Relaxed structures: P-6m2 TaN(11-20) on P4/mbm Nb3Si2(100)

5 cells of TaN(11-20) on 3 of Nb3Si2(100), with [1-102] along [01-1]; the film is strained by +0.1% and −3.7% in the plane and +0.8% along its normal. The learned potential PET-MAD placed the film on the substrate, for up to three pairs of terminations. DFT then relaxed up to 6 Å on each side of the interface, with the rest of the substrate held and the rest of the film rigid, and the same atoms of each slab alone.

The interface (40 N, 36 Nb, 24 Si and 40 Ta atoms), relaxed in r2SCAN+rVV10:
140
Lattice="3.4974 6.7197 0 -6.9948 6.7197 0 0 0 38.4" pbc="T T F"
Si 0.002 2.486 6.99
Si -3.495 9.206 6.99
Si 0.002 9.206 6.99
Nb -1.747 4.305 7.544
Nb 1.75 4.305 7.544
Nb -1.747 11.025 7.544
Nb -5.246 7.9 8.437
Nb -1.749 7.9 8.437
Nb 1.748 7.9 8.437
Si -3.496 5.9 8.558
Si 0.002 5.9 8.558
Si -3.496 12.62 8.558
Nb -3.496 3.364 9.548
Nb 0.002 3.364 9.548
Nb -3.496 10.083 9.548
Si -0.001 0.83 10.361
Si -3.499 7.55 10.361
Si -0.001 7.55 10.361
Nb -5.246 5.587 10.715
Nb -1.749 5.587 10.715
Nb 1.748 5.587 10.715
Nb -1.749 2.194 11.745
Nb -5.247 8.914 11.745
Nb -1.749 8.914 11.745
Si -3.497 4.215 12.024
Si 0 4.215 12.024
Si -3.497 10.934 12.024
Nb 0 0 12.879
Nb -3.497 6.72 12.879
Nb 0 6.72 12.879
Si 0 2.505 13.734
Si -3.497 9.225 13.734
Si 0 9.225 13.734
Nb -1.749 4.514 14.033
Nb 1.749 4.514 14.033
Nb -1.749 11.233 14.033
Nb -5.211 7.831 15.026
Nb 1.72 7.852 15.018
Nb -1.756 7.886 15.128
Si -3.499 12.54 15.347
Si -3.457 5.858 15.418
Si -0.029 5.888 15.404
Nb 0.002 3.415 16.236
Nb -3.494 10.023 16.32
Nb -0.01 10.062 16.285
Si -0.003 0.916 16.865
Si -3.473 7.471 17.241
Si 0.01 7.558 17.171
Nb -5.249 5.463 17.291
Nb 1.779 5.565 17.302
Nb -1.739 5.54 17.451
Nb -5.248 8.977 18.203
Nb -1.696 2.289 18.352
Nb -1.71 8.779 18.642
Si 0.106 4.192 18.817
Si -3.499 4.079 18.923
Si -3.538 10.895 18.968
Nb 0.069 0.162 19.169
Nb 0.421 6.701 19.685
Nb -4.447 6.319 19.885
Ta -1.597 4.256 20.987
Ta -0.924 1.596 21.241
N -1.137 8.704 21.221
Ta -2.983 9.625 21.21
Ta -2.259 6.956 21.286
N -5.989 7.307 21.273
N 0.234 3.318 21.427
N -0.419 6.006 21.384
N -1.754 11.48 21.351
Ta -3.686 12.281 21.367
N -2.144 2.696 22.636
Ta -5.517 8.942 22.644
Ta -0.589 10.299 22.623
Ta 0.772 4.891 22.66
N -2.791 5.353 22.685
Ta -4.786 6.262 22.737
N 2.088 6.715 22.742
Ta 0.108 7.609 22.668
N -3.502 8.06 22.695
N -4.238 10.701 22.72
Ta -0.945 1.56 24.183
N 0.344 3.345 24.183
Ta -1.652 4.24 24.15
N -0.351 6.032 24.172
Ta -2.332 6.93 24.186
N -5.957 7.385 24.187
N -1.048 8.735 24.152
Ta -3.043 9.615 24.168
N -1.746 11.406 24.181
Ta -3.749 12.305 24.209
Ta 0.8 4.912 25.646
Ta 0.104 7.604 25.643
Ta -5.49 8.944 25.647
Ta -0.59 10.289 25.637
N -2.111 2.677 25.651
N -2.804 5.356 25.652
Ta -4.787 6.257 25.656
N 2.082 6.708 25.665
N -3.504 8.052 25.654
N -4.211 10.731 25.661
Ta -0.939 1.555 27.134
N 0.335 3.343 27.128
Ta -1.638 4.243 27.134
N -0.364 6.031 27.128
Ta -2.338 6.931 27.134
N -5.96 7.375 27.128
N -1.064 8.719 27.128
Ta -3.037 9.619 27.134
N -1.763 11.407 27.128
Ta -3.736 12.307 27.134
N -2.099 2.676 28.589
Ta 0.814 4.917 28.6
N -2.798 5.364 28.589
Ta -4.782 6.261 28.6
N 2.098 6.708 28.589
Ta 0.115 7.605 28.6
N -3.497 8.052 28.589
Ta -5.481 8.949 28.6
Ta -0.585 10.293 28.6
N -4.197 10.74 28.589
Ta -0.95 1.551 30.113
N 0.347 3.349 30.103
Ta -1.649 4.239 30.113
N -0.353 6.037 30.103
Ta -2.349 6.927 30.113
N -5.949 7.38 30.103
N -1.052 8.724 30.103
Ta -3.048 9.615 30.113
N -1.752 11.412 30.103
Ta -3.748 12.303 30.113
N -2.172 2.654 31.424
N -2.872 5.342 31.424
N 2.024 6.686 31.424
N -3.571 8.03 31.424
N -4.271 10.717 31.424
Ta 0.92 4.955 31.482
Ta -4.676 6.299 31.482
Ta 0.221 7.643 31.482
Ta -5.375 8.987 31.482
Ta -0.479 10.331 31.482

The strained slab of P-6m2 TaN(11-20) alone (40 N and 40 Ta atoms), relaxed in r2SCAN+rVV10:
80
Lattice="3.4974 6.7197 0 -6.9948 6.7197 0 0 0 24" pbc="T T F"
Ta -0.844 1.562 6.895
Ta -1.544 4.25 6.895
Ta -2.244 6.938 6.895
Ta -2.943 9.626 6.895
Ta -3.642 12.314 6.895
N 0.249 3.289 6.969
N -0.451 5.976 6.969
N -6.046 7.321 6.969
N -1.15 8.665 6.969
N -1.849 11.352 6.969
N -2.122 2.642 8.286
Ta 0.797 4.883 8.281
N -2.821 5.33 8.286
Ta -4.799 6.227 8.281
N 2.075 6.674 8.286
Ta 0.098 7.571 8.281
N -3.52 8.018 8.286
Ta -5.498 8.915 8.281
Ta -0.602 10.259 8.281
N -4.22 10.706 8.286
Ta -0.941 1.525 9.78
N 0.356 3.317 9.784
Ta -1.64 4.213 9.78
N -0.344 6.005 9.784
Ta -2.34 6.901 9.78
N -5.94 7.349 9.784
N -1.043 8.693 9.784
Ta -3.039 9.589 9.78
N -1.743 11.381 9.784
Ta -3.739 12.277 9.78
N -2.102 2.644 11.263
Ta 0.815 4.884 11.254
N -2.802 5.332 11.263
Ta -4.78 6.228 11.254
N 2.095 6.676 11.263
Ta 0.116 7.572 11.254
N -3.501 8.02 11.263
Ta -5.48 8.916 11.254
Ta -0.583 10.26 11.254
N -4.201 10.708 11.263
Ta -0.931 1.526 12.74
N 0.343 3.314 12.734
Ta -1.631 4.214 12.74
N -0.357 6.002 12.734
Ta -2.33 6.902 12.74
N -5.953 7.346 12.734
N -1.056 8.69 12.734
Ta -3.03 9.589 12.74
N -1.756 11.377 12.734
Ta -3.729 12.277 12.74
N -2.091 2.647 14.194
Ta 0.821 4.887 14.205
N -2.791 5.335 14.194
Ta -4.774 6.231 14.205
N 2.106 6.678 14.194
Ta 0.122 7.575 14.205
N -3.49 8.023 14.194
Ta -5.474 8.919 14.205
Ta -0.577 10.263 14.205
N -4.189 10.71 14.194
Ta -0.942 1.522 15.718
N 0.354 3.319 15.708
Ta -1.642 4.21 15.718
N -0.346 6.007 15.708
Ta -2.341 6.897 15.718
N -5.941 7.351 15.708
N -1.045 8.695 15.708
Ta -3.041 9.585 15.718
N -1.745 11.383 15.708
Ta -3.74 12.273 15.718
N -2.165 2.624 17.029
N -2.865 5.312 17.029
N 2.032 6.656 17.029
N -3.564 8 17.029
N -4.264 10.688 17.029
Ta 0.928 4.925 17.087
Ta -4.668 6.269 17.087
Ta 0.228 7.613 17.087
Ta -5.368 8.957 17.087
Ta -0.471 10.301 17.087

The interface (40 N, 36 Nb, 24 Si and 40 Ta atoms), relaxed in r2SCAN+rVV10:
140
Lattice="3.4974 6.7197 0 -6.9948 6.7197 0 0 0 38.4" pbc="T T F"
Si -3.499 5.93 7.205
Si -0.001 5.93 7.205
Nb -5.247 7.99 7.166
Nb -1.749 7.99 7.166
Nb 1.748 7.99 7.166
Si -3.499 12.65 7.205
Nb -3.499 3.372 8.066
Nb -0.002 3.372 8.066
Nb -3.499 10.092 8.066
Si -0.001 0.862 8.968
Si -3.499 7.582 8.968
Si -0.001 7.582 8.968
Nb -5.246 5.603 9.297
Nb -1.749 5.603 9.297
Nb 1.749 5.603 9.297
Nb -1.749 2.197 10.314
Nb -5.247 8.917 10.314
Nb -1.749 8.917 10.314
Si -3.498 4.182 10.571
Si -0.001 4.182 10.571
Si -3.498 10.902 10.571
Nb -3.499 6.71 11.446
Nb -0.002 6.71 11.446
Nb -3.499 13.43 11.446
Si 0 2.505 12.287
Si -3.497 9.225 12.287
Si 0 9.225 12.287
Nb -1.749 4.514 12.586
Nb 1.749 4.514 12.586
Nb -1.749 11.233 12.586
Nb -5.246 7.874 13.639
Nb -1.749 7.874 13.639
Nb 1.749 7.874 13.639
Si -3.497 5.865 13.937
Si 0 5.865 13.937
Si -3.497 12.585 13.937
Nb 0.019 3.358 14.783
Nb -0.017 10.037 14.776
Nb -3.49 10.06 14.802
Si 0.023 0.861 15.642
Si -0.02 7.537 15.707
Si -3.493 7.492 15.762
Nb -1.745 5.547 15.893
Nb -5.247 5.581 15.908
Nb 1.763 5.616 15.945
Nb -1.732 2.214 16.946
Nb -1.784 8.947 16.969
Nb -5.208 8.974 16.978
Si -3.506 4.2 17.176
Si 0.046 4.251 17.265
Si -3.541 10.953 17.303
Nb -6.861 6.726 18.128
Nb -0.129 6.754 18.29
Nb -3.366 6.837 18.783
Nb -1.656 11.319 18.943
Si 0.102 2.469 18.964
Nb -1.821 4.435 18.978
Si -0.035 9.216 19.06
Nb 1.659 4.869 19.334
Si -3.728 9.446 19.253
Ta -1.849 8.733 20.938
Ta 0.088 0.588 20.997
N -3.094 6.954 20.997
Ta -1.209 6.049 21.083
N -3.888 9.543 21.119
Ta -0.527 3.292 21.212
N -2.332 4.271 21.154
N 2.355 5.57 21.182
Ta -2.766 11.347 21.196
N 1.819 8.273 21.294
Ta -3.633 5.347 22.398
Ta -4.313 8.017 22.444
N 0.719 2.177 22.547
Ta 1.923 3.99 22.545
N -5.625 6.251 22.48
Ta 1.257 6.705 22.52
N -0.709 7.615 22.511
Ta 0.566 9.389 22.498
N -1.42 10.273 22.509
N -0.024 4.914 22.578
Ta 0.215 0.639 23.997
Ta -0.498 3.326 24.045
N -2.498 4.235 23.984
N 2.409 5.563 24.019
Ta -1.206 6.02 24.011
N -3.189 6.908 23.955
N 1.709 8.253 24.03
Ta -1.894 8.706 23.98
N -3.883 9.588 23.996
Ta -2.591 11.392 24.019
N 0.675 2.198 25.491
Ta 1.953 3.996 25.484
N -0.031 4.902 25.495
Ta -3.644 5.346 25.456
N -5.624 6.242 25.477
Ta 1.248 6.689 25.483
N -0.735 7.589 25.481
Ta -4.338 8.028 25.461
Ta 0.546 9.38 25.476
N -1.43 10.272 25.478
Ta 0.197 0.638 26.962
Ta -0.503 3.326 26.962
N -2.476 4.226 26.956
N 2.421 5.57 26.956
Ta -1.202 6.014 26.962
N -3.175 6.914 26.956
N 1.721 8.258 26.956
Ta -1.902 8.702 26.962
N -3.875 9.602 26.956
Ta -2.601 11.39 26.962
N 0.657 2.205 28.417
Ta 1.942 3.997 28.428
N -0.042 4.893 28.417
Ta -3.654 5.341 28.428
N -5.638 6.237 28.417
Ta 1.242 6.685 28.428
N -0.742 7.581 28.417
Ta -4.354 8.028 28.428
Ta 0.543 9.373 28.428
N -1.441 10.269 28.417
Ta 0.208 0.642 29.941
Ta -0.491 3.33 29.941
N -2.487 4.221 29.93
N 2.409 5.565 29.93
Ta -1.191 6.018 29.941
N -3.187 6.909 29.93
N 1.71 8.253 29.93
Ta -1.891 8.706 29.941
N -3.886 9.597 29.93
Ta -2.59 11.394 29.941
N 0.731 2.228 31.252
Ta 1.835 3.959 31.31
N 0.032 4.916 31.252
Ta -3.76 5.303 31.31
N -5.564 6.26 31.252
Ta 1.136 6.646 31.31
N -0.668 7.604 31.252
Ta -4.46 7.99 31.31
Ta 0.437 9.334 31.31
N -1.367 10.292 31.252

The interface (40 N, 36 Nb, 24 Si and 40 Ta atoms), relaxed in r2SCAN+rVV10:
140
Lattice="3.4974 6.7197 0 -6.9948 6.7197 0 0 0 38.4" pbc="T T F"
Nb -3.498 6.678 7.081
Nb -0.001 6.678 7.081
Nb -3.498 13.398 7.081
Si 0.001 2.564 7.517
Si -3.496 9.284 7.517
Si 0.001 9.284 7.517
Nb -1.747 4.481 8.173
Nb 1.75 4.481 8.173
Nb -1.747 11.201 8.173
Nb -5.245 7.837 8.953
Nb -1.748 7.837 8.953
Nb 1.749 7.837 8.953
Si -3.496 5.838 9.432
Si 0.001 5.838 9.432
Si -3.496 12.557 9.432
Nb -0.002 3.339 10.177
Nb -3.499 10.059 10.177
Nb -0.002 10.059 10.177
Si 0 0.865 11.042
Si -3.497 7.585 11.042
Si 0 7.585 11.042
Nb -5.246 5.6 11.396
Nb -1.748 5.6 11.396
Nb 1.749 5.6 11.396
Nb -1.749 2.206 12.395
Nb -5.246 8.926 12.395
Nb -1.749 8.926 12.395
Si -3.497 4.215 12.694
Si 0 4.215 12.694
Si -3.497 10.934 12.694
Nb 0 0 13.549
Nb -3.497 6.72 13.549
Nb 0 6.72 13.549
Si 0.013 2.509 14.391
Si -3.494 9.219 14.4
Si 0.004 9.232 14.423
Nb -1.746 4.509 14.691
Nb 1.756 4.535 14.684
Nb -1.75 11.206 14.712
Nb -5.235 7.855 15.734
Nb 1.764 7.897 15.747
Nb -1.744 7.878 15.753
Si -3.491 5.822 16.079
Si -0.017 5.907 16.05
Si -3.454 12.607 16.051
Nb -0.008 3.321 16.857
Nb -3.528 10.08 16.878
Nb -3.454 3.319 16.956
Nb 1.761 5.609 17.844
Si -3.46 7.415 17.808
Si 0.01 0.838 17.857
Nb -1.67 5.497 18.003
Si -0.001 7.554 18.041
Nb -5.255 5.554 18.098
Nb -1.959 9.156 18.858
Nb -5.101 8.859 18.999
Si 0.315 4.133 19.216
Nb -1.706 2.272 19.305
Si -3.449 4.274 19.51
Si -3.759 11.126 19.481
Ta -6.026 6.671 21.057
Ta -1.082 7.928 21.122
N -2.911 8.879 21.137
N -0.902 0.876 21.228
Ta -0.5 5.258 21.226
Ta -1.792 10.685 21.187
N -3.718 11.582 21.216
Ta 0.298 2.59 21.268
N -1.611 3.436 21.289
N -2.274 6.238 21.303
Ta -3.489 7.315 22.541
Ta -4.2 9.976 22.535
N 0.818 4.182 22.636
Ta -2.848 4.622 22.557
N -4.803 5.562 22.578
Ta 2.093 5.968 22.565
N 0.133 6.837 22.599
N -5.482 8.183 22.617
Ta 1.381 8.64 22.595
N -0.599 9.533 22.606
Ta 0.335 2.598 24.114
N -1.669 3.493 24.086
Ta -0.371 5.283 24.101
N -2.365 6.181 24.082
Ta -5.96 6.634 24.071
N 2.538 7.515 24.083
Ta -1.069 7.972 24.08
N -3.056 8.869 24.062
Ta -1.772 10.664 24.082
N -3.758 11.56 24.056
Ta -2.823 4.614 25.55
Ta 2.082 5.957 25.548
Ta -3.515 7.303 25.547
Ta -4.208 9.992 25.543
N 0.804 4.168 25.57
N -4.8 5.514 25.557
N 0.098 6.855 25.563
N -5.491 8.197 25.564
Ta 1.377 8.645 25.558
N -0.603 9.541 25.561
Ta 0.326 2.597 27.04
N -1.648 3.496 27.034
Ta -0.374 5.284 27.04
N -2.347 6.184 27.034
Ta -5.97 6.628 27.04
N 2.549 7.528 27.034
Ta -1.073 7.972 27.04
N -3.047 8.872 27.034
Ta -1.773 10.66 27.04
N -3.746 11.56 27.034
N 0.786 4.163 28.495
Ta -2.826 4.611 28.506
N -4.81 5.507 28.495
Ta 2.07 5.955 28.506
N 0.087 6.851 28.495
Ta -3.526 7.299 28.506
N -5.509 8.195 28.495
Ta 1.371 8.643 28.506
N -0.613 9.539 28.495
Ta -4.225 9.987 28.506
Ta 0.337 2.6 30.019
N -1.659 3.491 30.008
Ta -0.363 5.288 30.019
N -2.358 6.179 30.008
Ta -5.959 6.632 30.019
N 2.538 7.523 30.008
Ta -1.062 7.976 30.019
N -3.058 8.867 30.008
Ta -1.762 10.664 30.019
N -3.757 11.555 30.008
N 0.86 4.186 31.329
N -4.736 5.53 31.329
N 0.161 6.874 31.329
N -5.435 8.218 31.329
N -0.539 9.562 31.329
Ta -2.932 4.573 31.387
Ta 1.964 5.917 31.387
Ta -3.632 7.261 31.387
Ta 1.265 8.605 31.387
Ta -4.331 9.948 31.387
